Relaxed point defects in LiVO2 (P63/mmc)

Each is one defect in a periodic cell, named by the atoms that it adds and removes. Nearby atoms may have rearranged, and its site needn't be the most stable one. Unless it was free, the lattice is the bulk crystal's, which may come from another functional.

Li in place of one V atom (Li27O52V25, charge -4), relaxed in r2SCAN:
104
Lattice="9.5084 -2.3527 0 6.7917 7.0582 0 0 0 10.0786" pbc="T T T"
Li 5.449 -0.008 0.046
Li 4.06 2.345 0.045
Li 6.804 2.342 0.045
Li 12.211 2.339 0.047
Li 5.435 4.719 0.045
Li 8.146 4.721 0.045
Li 10.866 4.704 0.041
Li 2.701 0.01 0.063
Li 8.203 -0.034 0.149
Li 9.506 2.331 0.062
Li 13.6 4.71 0.062
Li 9.509 -2.29 0.151
Li 10.811 -0.034 0.151
O 8.099 -1.601 1.262
O 1.409 0.754 1.263
O 4.096 0.778 1.271
O 6.788 0.787 1.275
O 9.507 0.84 1.263
O 12.232 0.783 1.274
O 5.433 3.135 1.273
O 10.868 3.147 1.271
O 13.57 3.12 1.271
O 8.144 3.154 1.27
O 6.788 5.482 1.274
O 9.519 5.479 1.27
O 12.213 5.482 1.27
V 4.079 -0.787 2.516
V 6.801 -0.793 2.516
Li 9.508 -0.787 2.53
V 2.711 1.561 2.516
V 5.439 1.566 2.516
V 8.159 1.564 2.516
V 10.857 1.561 2.516
V 4.071 3.917 2.516
V 6.792 3.926 2.517
V 9.507 3.926 2.517
V 12.22 3.918 2.516
V 14.94 3.93 2.517
V 8.151 6.285 2.516
O 8.1 -1.6 3.77
O 1.408 0.755 3.769
O 4.095 0.778 3.761
O 6.788 0.787 3.757
O 9.508 0.838 3.769
O 12.232 0.783 3.758
O 5.433 3.135 3.76
O 10.868 3.147 3.762
O 13.57 3.12 3.761
O 8.144 3.153 3.763
O 6.789 5.482 3.758
O 9.519 5.48 3.763
O 12.213 5.482 3.763
Li 9.508 -2.293 4.887
Li 8.202 -0.033 4.885
Li 10.813 -0.034 4.886
Li 2.701 0.009 4.969
Li 5.448 -0.009 4.986
Li 4.06 2.344 4.988
Li 6.803 2.342 4.987
Li 9.507 2.329 4.97
Li 12.212 2.338 4.986
Li 5.434 4.718 4.988
Li 8.147 4.719 4.987
Li 10.866 4.702 4.991
Li 13.601 4.71 4.97
O 4.075 -0.785 6.334
O 6.789 -0.785 6.338
O 9.509 -0.786 6.339
O 2.719 1.568 6.338
O 5.434 1.567 6.334
O 8.149 1.569 6.338
O 10.868 1.569 6.338
O 4.074 3.92 6.334
O 6.791 3.921 6.334
O 9.508 3.921 6.334
O 12.225 3.92 6.334
O 14.941 3.918 6.338
O 8.15 6.271 6.338
V 8.151 -1.571 7.555
V 1.358 0.782 7.556
V 4.075 0.78 7.556
V 6.795 0.779 7.556
V 9.509 0.78 7.555
V 12.222 0.78 7.556
V 5.434 3.134 7.556
V 8.151 3.134 7.555
V 10.866 3.134 7.555
V 13.583 3.135 7.555
V 6.793 5.49 7.556
V 9.508 5.488 7.556
V 12.226 5.486 7.555
O 4.075 -0.786 8.777
O 6.789 -0.785 8.773
O 9.509 -0.785 8.773
O 2.719 1.568 8.773
O 5.434 1.567 8.777
O 8.149 1.568 8.772
O 10.868 1.568 8.773
O 4.074 3.92 8.777
O 6.792 3.92 8.776
O 9.508 3.92 8.777
O 12.225 3.92 8.777
O 14.941 3.918 8.772
O 8.15 6.27 8.773

Li in place of one V atom (Li27O52V25, charge -1, atomic moments summing to 0.9 μB), loosely relaxed in r2SCAN:
104
Lattice="9.5084 -2.3527 0 6.7917 7.0582 0 0 0 10.0786" pbc="T T T"
Li 2.712 0.009 0.012
Li 5.456 -0.003 0.004
Li 4.065 2.349 0.004
Li 6.8 2.344 0.006
Li 9.502 2.34 0.015
Li 12.21 2.331 0.002
Li 5.437 4.716 0.006
Li 8.139 4.726 0.003
Li 13.593 4.701 0.011
Li 9.511 -2.305 0.088
Li 8.191 -0.028 0.09
Li 10.823 -0.029 0.093
O 8.085 -1.623 1.298
O 1.43 0.738 1.296
O 4.111 0.78 1.292
O 6.819 0.776 1.301
O 12.207 0.762 1.3
O 9.505 0.859 1.307
O 5.433 3.138 1.291
O 13.554 3.104 1.292
O 8.135 3.173 1.291
O 10.864 3.153 1.287
O 6.786 5.522 1.311
O 9.527 5.478 1.287
O 12.214 5.479 1.289
V 4.086 -0.788 2.516
V 6.783 -0.827 2.516
Li 9.503 -0.785 2.526
V 2.739 1.527 2.516
V 5.466 1.565 2.516
V 8.189 1.615 2.516
V 10.827 1.598 2.516
V 4.053 3.893 2.516
V 6.78 3.944 2.516
V 9.507 3.929 2.516
V 12.211 3.913 2.516
V 14.867 3.925 2.516
V 8.218 6.289 2.516
O 8.085 -1.623 3.735
O 1.43 0.739 3.736
O 4.111 0.78 3.74
O 6.819 0.776 3.731
O 12.207 0.762 3.733
O 9.505 0.858 3.726
O 5.433 3.138 3.742
O 13.555 3.104 3.741
O 8.135 3.172 3.741
O 10.864 3.153 3.745
O 6.786 5.521 3.721
O 9.527 5.478 3.745
O 12.214 5.479 3.743
Li 9.51 -2.309 4.948
Li 8.19 -0.026 4.945
Li 10.824 -0.03 4.942
Li 2.712 0.009 5.02
Li 5.455 -0.003 5.028
Li 4.065 2.349 5.028
Li 6.799 2.345 5.027
Li 9.502 2.34 5.018
Li 12.209 2.331 5.03
Li 5.436 4.715 5.026
Li 8.14 4.725 5.029
Li 10.87 4.703 5.037
Li 13.593 4.702 5.021
O 4.076 -0.784 6.33
O 6.792 -0.786 6.334
O 9.509 -0.786 6.331
O 2.717 1.568 6.333
O 5.435 1.567 6.331
O 8.149 1.567 6.333
O 10.865 1.565 6.333
O 4.074 3.919 6.331
O 6.791 3.921 6.331
O 9.506 3.92 6.33
O 12.225 3.918 6.332
O 14.942 3.919 6.334
O 8.15 6.273 6.334
V 8.151 -1.571 7.556
V 1.358 0.783 7.556
V 4.074 0.782 7.556
V 6.795 0.779 7.556
V 9.507 0.78 7.556
V 12.221 0.779 7.556
V 5.434 3.134 7.556
V 8.15 3.133 7.556
V 10.864 3.132 7.556
V 13.583 3.134 7.555
V 6.792 5.49 7.556
V 9.508 5.487 7.556
V 12.225 5.486 7.556
O 4.075 -0.785 8.781
O 6.792 -0.786 8.777
O 9.509 -0.786 8.781
O 2.717 1.568 8.778
O 5.435 1.567 8.78
O 8.149 1.567 8.778
O 10.865 1.565 8.778
O 4.074 3.919 8.78
O 6.791 3.921 8.78
O 9.506 3.92 8.781
O 12.225 3.918 8.779
O 14.942 3.918 8.777
O 8.15 6.273 8.776
Li 10.87 4.704 10.074

Li in place of one O atom (Li27O51V26, charge -1, atomic moments summing to 1.8 μB), loosely relaxed in r2SCAN:
104
Lattice="9.5084 -2.3527 0 6.7917 7.0582 0 0 0 10.0786" pbc="T T T"
O 8.146 -1.57 1.304
O 1.36 0.782 1.304
O 4.066 0.781 1.303
O 6.788 0.781 1.303
O 9.509 0.787 1.304
O 12.225 0.788 1.303
O 5.433 3.137 1.295
O 8.156 3.13 1.303
O 10.869 3.138 1.308
O 13.586 3.145 1.303
O 6.795 5.489 1.304
O 9.509 5.488 1.308
O 12.223 5.49 1.308
V 4.072 -0.784 2.523
V 6.788 -0.782 2.523
V 9.508 -0.782 2.494
V 2.716 1.574 2.52
V 5.421 1.571 2.509
V 8.146 1.566 2.52
V 10.871 1.571 2.522
V 4.082 3.932 2.51
V 6.796 3.912 2.509
V 9.512 3.921 2.523
V 12.226 3.926 2.523
V 14.946 3.922 2.521
V 8.151 6.271 2.522
O 4.065 0.787 3.74
O 6.758 0.8 3.725
O 12.257 0.805 3.725
O 5.434 3.136 3.729
O 8.152 3.127 3.739
O 10.869 3.135 3.745
O 13.591 3.143 3.74
O 6.794 5.452 3.724
O 9.507 5.488 3.745
O 12.225 5.492 3.746
O 8.18 -1.551 3.775
O 1.328 0.801 3.773
O 9.509 0.75 3.773
Li 9.51 -0.777 4.961
Li 2.697 -0.004 5.081
Li 5.339 -0.019 5.075
Li 7.744 0.224 5.13
Li 11.269 0.231 5.131
Li 4.148 2.333 5.069
Li 9.517 2.337 5.079
Li 6.772 2.424 5.067
Li 12.253 2.44 5.075
Li 8.21 4.636 5.073
Li 5.379 4.65 5.067
Li 10.867 4.705 5.079
Li 13.59 4.721 5.084
Li 6.79 6.6 5.126
O 4.069 -0.788 6.333
O 6.771 -0.788 6.318
O 2.732 1.564 6.315
O 5.434 1.569 6.317
O 8.145 1.583 6.312
O 10.872 1.585 6.317
O 4.075 3.919 6.316
O 6.791 3.921 6.316
O 9.513 3.92 6.333
O 12.222 3.926 6.334
O 14.929 3.911 6.314
O 8.16 6.261 6.315
V 8.13 -1.58 7.565
V 1.379 0.771 7.565
V 4.078 0.779 7.57
V 6.774 0.792 7.571
V 9.507 0.811 7.566
V 12.241 0.794 7.571
V 5.435 3.136 7.563
V 8.152 3.14 7.569
V 10.866 3.144 7.573
V 13.578 3.133 7.569
V 6.792 5.469 7.569
V 9.512 5.483 7.573
V 12.214 5.486 7.573
O 4.071 -0.783 8.807
O 6.771 -0.768 8.812
O 9.509 -0.783 8.766
O 2.735 1.585 8.809
O 5.424 1.577 8.804
O 8.126 1.578 8.811
O 10.892 1.578 8.812
O 4.087 3.925 8.804
O 6.79 3.91 8.804
O 9.509 3.919 8.806
O 12.226 3.923 8.806
O 14.946 3.897 8.809
O 8.145 6.249 8.812
Li 2.707 0.005 10.039
Li 8.149 0.002 10.025
Li 10.868 0.003 10.027
Li 6.791 2.347 10.05
Li 9.508 2.342 10.039
Li 5.439 4.708 10.049
Li 13.593 4.711 10.04
Li 6.794 7.057 10.023
Li 5.432 0.001 10.052
Li 4.071 2.357 10.051
Li 12.228 2.355 10.053
Li 8.149 4.703 10.051
Li 10.867 4.705 10.056

V in place of one Li atom (Li25O52V27, charge +2, atomic moments summing to 1.9 μB), loosely relaxed in r2SCAN:
104
Lattice="9.5084 -2.3527 0 6.7917 7.0582 0 0 0 10.0786" pbc="T T T"
Li 9.516 2.349 0
Li 12.219 2.358 0.002
Li 5.377 4.614 0.007
Li 8.2 4.612 0.004
Li 10.858 4.696 0.002
Li 13.469 4.703 0.002
O 8.148 -1.589 1.263
O 1.356 0.765 1.261
O 4.08 0.781 1.298
O 6.789 0.78 1.298
O 9.507 0.776 1.295
O 12.228 0.781 1.296
O 5.433 3.127 1.301
O 8.149 3.126 1.301
O 10.866 3.132 1.3
O 13.583 3.132 1.302
O 6.788 5.481 1.284
O 9.504 5.484 1.3
O 12.216 5.487 1.299
V 4.073 -0.79 2.521
V 6.776 -0.785 2.519
V 9.506 -0.777 2.526
V 2.729 1.568 2.516
V 5.434 1.563 2.52
V 8.15 1.566 2.519
V 10.866 1.568 2.519
V 4.071 3.915 2.522
V 6.79 3.901 2.526
V 9.51 3.915 2.523
V 12.221 3.916 2.523
V 14.924 3.903 2.545
V 8.162 6.255 2.541
O 8.146 -1.572 3.733
O 1.36 0.78 3.73
O 4.073 0.779 3.736
O 6.791 0.778 3.736
O 9.507 0.78 3.736
O 12.222 0.777 3.736
O 5.431 3.128 3.74
O 8.149 3.128 3.74
O 10.865 3.13 3.74
O 13.575 3.127 3.748
O 6.79 5.477 3.743
O 9.512 5.481 3.746
O 12.222 5.486 3.74
Li 2.721 -0.002 5.037
Li 5.431 0 5.035
Li 8.147 0.003 5.035
Li 10.87 0.003 5.034
Li 6.79 2.35 5.037
Li 12.223 2.35 5.04
Li 4.076 2.351 5.036
Li 9.509 2.352 5.039
Li 5.43 4.699 5.042
Li 8.152 4.699 5.041
Li 10.868 4.701 5.041
Li 13.578 4.703 5.038
Li 6.791 7.056 5.038
O 4.077 -0.785 6.336
O 6.788 -0.78 6.33
O 9.51 -0.776 6.333
O 2.724 1.574 6.328
O 5.434 1.571 6.336
O 8.15 1.573 6.335
O 10.868 1.573 6.336
O 4.077 3.924 6.34
O 6.792 3.921 6.339
O 9.508 3.923 6.34
O 12.226 3.922 6.339
O 14.939 3.921 6.346
O 8.154 6.274 6.343
V 8.137 -1.554 7.534
V 1.375 0.798 7.531
V 9.51 0.801 7.549
V 6.793 5.478 7.549
V 4.079 0.784 7.553
V 6.789 0.786 7.553
V 12.228 0.786 7.554
V 5.433 3.133 7.557
V 8.149 3.135 7.556
V 10.865 3.138 7.556
V 13.57 3.133 7.559
V 9.523 5.486 7.557
V 12.226 5.491 7.554
O 4.082 -0.786 8.777
O 6.795 -0.783 8.775
O 9.512 -0.78 8.791
O 2.716 1.569 8.773
O 5.433 1.569 8.776
O 8.15 1.575 8.774
O 10.866 1.574 8.774
O 4.071 3.92 8.78
O 6.792 3.925 8.781
O 9.51 3.921 8.778
O 12.22 3.92 8.778
O 14.943 3.936 8.814
O 8.152 6.291 8.812
Li 2.828 -0.001 10.074
Li 5.439 0.005 10.073
Li 8.097 0.088 10.071
Li 10.92 0.088 10.069
Li 4.079 2.344 10.073
Li 6.783 2.352 10.075
V 6.791 7.056 10.077

V in place of one Li atom (Li25O52V27, charge +4), loosely relaxed in r2SCAN:
104
Lattice="9.5084 -2.3527 0 6.7917 7.0582 0 0 0 10.0786" pbc="T T T"
Li 2.842 -0.001 0.001
Li 8.08 0.108 -0.001
Li 10.931 0.111 0.001
Li 9.518 2.35 0.003
Li 12.218 2.359 0.001
Li 10.859 4.696 0.002
Li 13.453 4.705 -0.001
O 8.157 -1.567 1.225
O 1.351 0.784 1.226
O 6.792 5.499 1.217
O 4.083 0.784 1.301
O 6.79 0.79 1.301
O 9.51 0.787 1.299
O 12.229 0.79 1.303
O 5.431 3.13 1.3
O 8.154 3.13 1.301
O 10.868 3.136 1.308
O 13.58 3.137 1.297
O 9.511 5.487 1.298
O 12.217 5.49 1.302
V 4.076 -0.79 2.516
V 6.781 -0.778 2.505
V 9.507 -0.772 2.511
V 2.727 1.573 2.505
V 5.435 1.567 2.515
V 8.154 1.575 2.517
V 10.863 1.575 2.521
V 4.068 3.923 2.516
V 6.792 3.911 2.502
V 9.513 3.92 2.519
V 12.222 3.917 2.519
V 14.932 3.918 2.508
V 8.16 6.27 2.509
O 8.151 -1.569 3.707
O 1.357 0.784 3.706
O 4.071 0.783 3.721
O 6.794 0.782 3.723
O 9.507 0.779 3.729
O 12.224 0.78 3.725
O 5.435 3.142 3.72
O 8.148 3.141 3.724
O 10.867 3.136 3.734
O 13.586 3.137 3.727
O 6.791 5.492 3.701
O 9.506 5.49 3.727
O 12.23 5.489 3.725
Li 2.717 -0.001 5.037
Li 5.433 -0.002 5.034
Li 8.148 -0.002 5.039
Li 10.867 -0.002 5.039
Li 12.225 2.35 5.042
Li 4.075 2.351 5.033
Li 6.791 2.352 5.033
Li 9.509 2.35 5.042
Li 5.432 4.703 5.036
Li 8.151 4.704 5.037
Li 10.866 4.703 5.041
Li 13.582 4.702 5.039
Li 6.792 7.056 5.037
O 6.793 -0.789 6.349
O 2.714 1.564 6.348
O 5.432 1.565 6.341
O 6.793 3.921 6.346
O 4.07 -0.787 6.351
O 9.508 -0.79 6.375
O 8.152 1.56 6.351
O 10.865 1.559 6.355
O 4.075 3.921 6.351
O 9.506 3.919 6.352
O 12.229 3.918 6.353
O 14.942 3.917 6.37
O 8.149 6.271 6.37
V 8.139 -1.569 7.567
V 1.369 0.784 7.567
V 4.077 0.784 7.556
V 6.786 0.782 7.557
V 9.509 0.791 7.574
V 12.231 0.777 7.56
V 5.436 3.125 7.556
V 8.145 3.126 7.558
V 10.864 3.134 7.56
V 13.572 3.128 7.572
V 6.793 5.473 7.564
V 9.519 5.478 7.571
V 12.223 5.49 7.56
O 4.082 -0.789 8.774
O 6.788 -0.786 8.778
O 2.72 1.564 8.779
O 5.432 1.565 8.767
O 8.146 1.571 8.774
O 10.869 1.571 8.775
O 4.07 3.911 8.773
O 6.79 3.914 8.777
O 9.51 3.911 8.775
O 12.216 3.917 8.775
O 14.948 3.917 8.85
O 8.143 6.269 8.85
O 9.508 -0.798 8.858
Li 5.434 0.007 10.073
Li 4.08 2.343 10.074
Li 6.78 2.352 10.073
Li 5.364 4.591 10.077
Li 8.213 4.59 10.076
V 6.791 7.056 10.076

V in place of one Li atom (Li25O52V27, charge -2), loosely relaxed in r2SCAN:
104
Lattice="9.5084 -2.3527 0 6.7917 7.0582 0 0 0 10.0786" pbc="T T T"
Li 5.433 0 0
Li 8.104 0.065 0.001
Li 10.906 0.064 0.001
Li 9.513 2.349 0
Li 6.786 2.352 0
Li 12.225 2.356 0.002
Li 10.861 4.703 0
Li 13.503 4.705 0.001
V 16.294 4.703 0.009
O 8.13 -1.547 1.24
O 1.379 0.802 1.243
O 6.793 5.459 1.24
O 4.077 0.787 1.289
O 6.783 0.785 1.291
O 9.51 0.79 1.268
O 12.23 0.785 1.286
O 5.433 3.129 1.288
O 8.148 3.131 1.288
O 10.868 3.141 1.283
O 13.581 3.136 1.268
O 9.513 5.49 1.269
O 12.221 5.496 1.285
V 4.079 -0.783 2.523
V 6.796 -0.792 2.519
V 9.506 -0.759 2.521
V 2.712 1.564 2.519
V 5.431 1.571 2.523
V 8.153 1.568 2.522
V 10.865 1.579 2.522
V 4.071 3.921 2.521
V 6.786 3.931 2.517
V 9.513 3.923 2.521
V 12.222 3.924 2.522
V 14.935 3.918 2.509
V 8.158 6.26 2.514
O 8.157 -1.572 3.749
O 1.353 0.779 3.748
O 6.787 0.779 3.75
O 6.791 5.498 3.748
O 4.073 0.789 3.754
O 9.512 0.787 3.765
O 12.227 0.782 3.755
O 5.438 3.137 3.751
O 8.145 3.138 3.752
O 10.87 3.141 3.76
O 13.587 3.139 3.758
O 9.51 5.494 3.761
O 12.227 5.494 3.757
Li 2.711 -0.002 5.036
Li 5.432 -0.005 5.035
Li 8.151 -0.006 5.039
Li 10.866 -0.006 5.037
Li 9.508 2.35 5.041
Li 4.072 2.35 5.037
Li 6.792 2.351 5.033
Li 12.229 2.351 5.038
Li 5.432 4.708 5.034
Li 8.15 4.708 5.033
Li 10.867 4.706 5.04
Li 13.588 4.701 5.036
Li 6.791 7.056 5.036
O 4.069 -0.792 6.321
O 6.788 -0.792 6.313
O 9.509 -0.796 6.327
O 2.713 1.562 6.318
O 5.43 1.56 6.317
O 8.155 1.561 6.325
O 10.862 1.563 6.327
O 4.075 3.92 6.324
O 6.791 3.913 6.31
O 9.512 3.92 6.328
O 12.225 3.913 6.324
O 14.945 3.922 6.326
O 8.142 6.272 6.327
V 8.136 -1.558 7.556
V 1.367 0.786 7.561
V 4.078 0.778 7.555
V 6.786 0.778 7.554
V 9.512 0.768 7.561
V 12.23 0.781 7.556
V 5.439 3.122 7.554
V 8.146 3.13 7.554
V 10.868 3.13 7.555
V 13.589 3.141 7.559
V 6.791 5.456 7.55
V 9.5 5.491 7.558
V 12.219 5.486 7.553
O 4.075 -0.793 8.791
O 6.784 -0.788 8.807
O 9.506 -0.769 8.83
O 2.72 1.567 8.806
O 5.431 1.561 8.793
O 8.152 1.568 8.788
O 10.866 1.57 8.788
O 4.073 3.918 8.79
O 6.791 3.909 8.806
O 9.515 3.915 8.785
O 12.223 3.915 8.788
O 14.931 3.905 8.828
O 8.161 6.255 8.832
Li 2.791 0.001 10.077
Li 4.074 2.346 10.076
Li 5.393 4.636 10.075
Li 8.189 4.634 10.074

V in place of one Li atom (Li25O52V27, charge -4), loosely relaxed in r2SCAN:
104
Lattice="9.5084 -2.3527 0 6.7917 7.0582 0 0 0 10.0786" pbc="T T T"
Li 5.429 0.003 0.016
Li 4.07 2.339 0.011
Li 9.523 2.343 0.013
Li 6.784 2.352 0.016
Li 12.234 2.366 0.019
Li 10.85 4.707 0.016
V 6.772 7.025 0.262
O 6.792 5.261 1.136
O 8.022 -1.441 1.181
O 1.452 0.861 1.191
O 4.079 0.789 1.299
O 6.763 0.807 1.3
O 9.517 0.792 1.265
O 12.246 0.81 1.288
O 5.418 3.1 1.296
O 8.166 3.089 1.288
O 10.873 3.141 1.285
O 13.597 3.153 1.258
O 9.497 5.494 1.267
O 12.191 5.499 1.29
V 15.025 3.97 2.347
V 8.127 6.341 2.42
V 4.058 -0.79 2.534
V 6.757 -0.757 2.534
V 9.529 -0.789 2.455
V 2.725 1.605 2.532
V 5.421 1.571 2.542
V 8.145 1.561 2.536
V 10.879 1.581 2.53
V 4.084 3.931 2.533
V 6.81 3.866 2.531
V 9.501 3.9 2.529
V 12.231 3.93 2.53
O 8.164 -1.578 3.699
O 1.364 0.796 3.744
O 6.799 5.521 3.666
O 4.066 0.787 3.774
O 6.781 0.785 3.779
O 9.513 0.8 3.776
O 12.233 0.793 3.778
O 5.441 3.136 3.777
O 8.152 3.121 3.781
O 10.868 3.137 3.77
O 13.55 3.12 3.784
O 9.526 5.464 3.777
O 12.221 5.493 3.771
Li 2.702 -0.018 5.007
Li 5.427 -0.012 5.041
Li 8.161 -0.017 5.014
Li 10.858 -0.002 5.022
Li 6.796 2.349 5.042
Li 9.513 2.348 5.038
Li 4.067 2.352 5.04
Li 12.232 2.357 5.027
Li 5.417 4.734 4.986
Li 8.161 4.722 4.996
Li 10.856 4.703 5.032
Li 13.599 4.678 4.991
Li 6.788 7.052 4.994
O 4.072 -0.794 6.325
O 6.784 -0.802 6.318
O 9.508 -0.803 6.333
O 8.161 1.546 6.332
O 2.717 1.566 6.323
O 5.433 1.56 6.321
O 10.865 1.567 6.332
O 4.08 3.919 6.327
O 6.792 3.918 6.317
O 9.503 3.924 6.337
O 12.218 3.91 6.324
O 14.939 3.917 6.342
O 8.134 6.273 6.33
V 8.15 -1.554 7.568
V 1.355 0.781 7.57
V 4.086 0.774 7.558
V 6.787 0.777 7.556
V 9.538 0.755 7.571
V 12.237 0.795 7.559
V 5.44 3.13 7.553
V 8.145 3.123 7.553
V 10.87 3.142 7.56
V 13.571 3.143 7.564
V 6.798 5.463 7.56
V 9.498 5.527 7.57
V 12.219 5.473 7.556
O 4.081 -0.79 8.804
O 6.771 -0.785 8.8
O 2.728 1.573 8.802
O 5.433 1.563 8.795
O 8.162 1.554 8.791
O 10.872 1.575 8.8
O 4.077 3.921 8.795
O 6.794 3.888 8.788
O 9.504 3.925 8.789
O 12.218 3.914 8.802
O 9.506 -0.83 8.857
O 14.966 3.925 8.865
O 8.112 6.285 8.862
Li 2.785 0.005 10.071
Li 8.103 0.079 10.074
Li 10.91 0.063 10.073
Li 5.393 4.614 10.066
Li 8.193 4.613 10.071
Li 13.499 4.719 10.069

V in place of one Li atom (Li25O52V27, charge +1, atomic moments summing to 2.8 μB), loosely relaxed in r2SCAN:
104
Lattice="9.5084 -2.3527 0 6.7917 7.0582 0 0 0 10.0786" pbc="T T T"
Li 9.515 2.348 0.001
Li 12.222 2.358 0.001
Li 5.389 4.63 -0.001
Li 10.86 4.699 0.001
Li 13.498 4.705 -0.001
O 8.139 -1.563 1.309
O 1.37 0.789 1.308
O 4.077 0.783 1.297
O 6.79 0.783 1.298
O 9.509 0.777 1.298
O 12.229 0.784 1.297
O 5.434 3.132 1.299
O 8.15 3.13 1.298
O 10.867 3.135 1.296
O 13.588 3.138 1.298
O 6.792 5.475 1.308
O 9.504 5.49 1.298
O 12.222 5.49 1.298
V 4.076 -0.785 2.523
V 6.777 -0.776 2.53
V 9.51 -0.77 2.549
V 2.73 1.575 2.529
V 5.433 1.566 2.521
V 8.151 1.568 2.523
V 10.868 1.57 2.522
V 4.074 3.922 2.523
V 6.793 3.906 2.529
V 9.51 3.919 2.522
V 12.224 3.919 2.522
V 14.929 3.913 2.548
V 8.162 6.266 2.549
O 4.078 0.782 3.744
O 6.79 0.785 3.743
O 9.509 0.789 3.75
O 12.227 0.784 3.744
O 5.432 3.131 3.742
O 8.151 3.131 3.744
O 10.867 3.134 3.742
O 13.578 3.132 3.75
O 9.514 5.483 3.75
O 12.221 5.487 3.744
O 8.143 -1.567 3.751
O 1.365 0.786 3.752
O 6.791 5.48 3.752
Li 2.723 -0.002 5.039
Li 5.432 -0.001 5.037
Li 8.147 0.004 5.038
Li 10.87 0.004 5.038
Li 6.79 2.349 5.037
Li 4.077 2.35 5.038
Li 9.51 2.352 5.039
Li 12.222 2.351 5.038
Li 5.429 4.698 5.037
Li 8.153 4.697 5.038
Li 10.867 4.702 5.039
Li 13.576 4.704 5.037
Li 6.791 7.056 5.038
O 4.078 -0.786 6.332
O 6.785 -0.782 6.327
O 9.508 -0.779 6.324
O 2.722 1.57 6.327
O 5.432 1.567 6.334
O 8.148 1.57 6.332
O 10.867 1.57 6.334
O 4.072 3.917 6.332
O 6.79 3.912 6.326
O 9.51 3.916 6.333
O 12.221 3.92 6.333
O 14.934 3.916 6.324
O 8.156 6.268 6.324
V 8.138 -1.565 7.528
V 1.369 0.788 7.528
V 9.506 0.795 7.547
V 13.569 3.125 7.547
V 6.789 5.471 7.527
V 9.522 5.478 7.546
V 4.076 0.781 7.554
V 6.789 0.782 7.554
V 12.226 0.78 7.553
V 5.431 3.132 7.554
V 8.148 3.132 7.553
V 10.866 3.135 7.555
V 12.223 5.487 7.553
O 4.077 -0.789 8.778
O 6.795 -0.789 8.777
O 9.507 -0.773 8.768
O 2.711 1.564 8.777
O 5.432 1.566 8.779
O 8.149 1.571 8.778
O 10.865 1.569 8.777
O 4.07 3.918 8.778
O 6.79 3.924 8.777
O 9.509 3.918 8.777
O 12.222 3.918 8.777
O 14.929 3.912 8.767
O 8.16 6.264 8.766
Li 2.799 -0.003 10.076
Li 5.438 0.003 10.074
Li 8.107 0.071 10.077
Li 10.909 0.071 10.077
Li 4.076 2.344 10.074
Li 6.784 2.353 10.074
Li 8.19 4.63 10.077
V 6.791 7.056 10.077

V in place of one Li atom (Li25O52V27, charge -1, atomic moments summing to 2.8 μB), loosely relaxed in r2SCAN:
104
Lattice="9.5084 -2.3527 0 6.7917 7.0582 0 0 0 10.0786" pbc="T T T"
Li 2.784 0.001 0.016
Li 10.904 0.06 0.001
Li 4.069 2.342 0.001
Li 8.188 4.634 0
Li 10.861 4.706 0.002
O 8.14 -1.559 1.301
O 1.358 0.782 1.289
O 4.083 0.791 1.296
O 6.793 0.782 1.298
O 9.509 0.779 1.297
O 12.231 0.813 1.281
O 5.432 3.128 1.296
O 8.148 3.126 1.298
O 10.864 3.142 1.293
O 13.587 3.146 1.292
O 6.772 5.462 1.287
O 9.502 5.48 1.295
O 12.227 5.491 1.292
V 4.082 -0.788 2.527
V 6.788 -0.781 2.528
V 9.509 -0.771 2.547
V 2.746 1.628 2.534
V 5.434 1.567 2.525
V 8.153 1.565 2.524
V 10.865 1.579 2.522
V 4.076 3.934 2.523
V 6.781 3.903 2.527
V 9.508 3.917 2.524
V 12.225 3.925 2.522
V 14.928 3.916 2.543
V 8.125 6.22 2.555
O 6.794 0.781 3.749
O 8.148 3.128 3.747
O 10.865 3.14 3.746
O 8.147 -1.567 3.758
O 1.374 0.782 3.756
O 4.089 0.781 3.758
O 9.51 0.789 3.754
O 12.232 0.815 3.763
O 5.431 3.128 3.751
O 13.577 3.139 3.755
O 6.768 5.463 3.772
O 9.519 5.471 3.761
O 12.231 5.486 3.754
Li 0.003 0.004 5.037
Li 2.717 -0.001 5.025
Li 5.432 -0.001 5.041
Li 10.865 -0.004 5.037
Li 4.071 2.348 5.037
Li 6.79 2.342 5.041
Li 9.51 2.353 5.039
Li 12.228 2.359 5.037
Li 5.426 4.69 5.038
Li 8.152 4.698 5.036
Li 10.87 4.706 5.037
Li 13.584 4.707 5.041
Li 8.151 0 5.054
O 4.072 -0.785 6.328
O 6.777 -0.783 6.318
O 9.499 -0.779 6.321
O 2.717 1.569 6.322
O 5.421 1.569 6.325
O 8.144 1.579 6.323
O 10.891 1.588 6.311
O 4.074 3.911 6.324
O 6.793 3.903 6.318
O 9.514 3.921 6.327
O 12.225 3.924 6.324
O 14.933 3.883 6.302
O 8.154 6.268 6.317
V 8.121 -1.628 7.53
V 1.365 0.789 7.53
V 9.547 0.839 7.545
V 13.571 3.115 7.547
V 6.792 5.457 7.524
V 9.514 5.485 7.548
V 4.069 0.783 7.554
V 6.778 0.786 7.553
V 12.229 0.782 7.552
V 5.43 3.128 7.552
V 8.15 3.134 7.55
V 10.879 3.142 7.552
V 12.223 5.489 7.552
O 4.071 -0.787 8.78
O 6.789 -0.795 8.784
O 9.508 -0.766 8.784
O 2.707 1.563 8.779
O 5.422 1.569 8.789
O 8.15 1.582 8.783
O 10.89 1.588 8.793
O 4.072 3.91 8.782
O 6.794 3.917 8.779
O 9.513 3.922 8.777
O 12.225 3.922 8.78
O 14.929 3.871 8.784
O 8.152 6.264 8.769
V 9.508 -2.347 10.07
Li 5.436 0.002 10.076
Li 8.114 0.068 10.062
Li 6.785 2.349 10.073
Li 9.517 2.348 10.076
Li 12.228 2.366 10.077
Li 5.392 4.631 10.076
Li 13.512 4.707 10.073
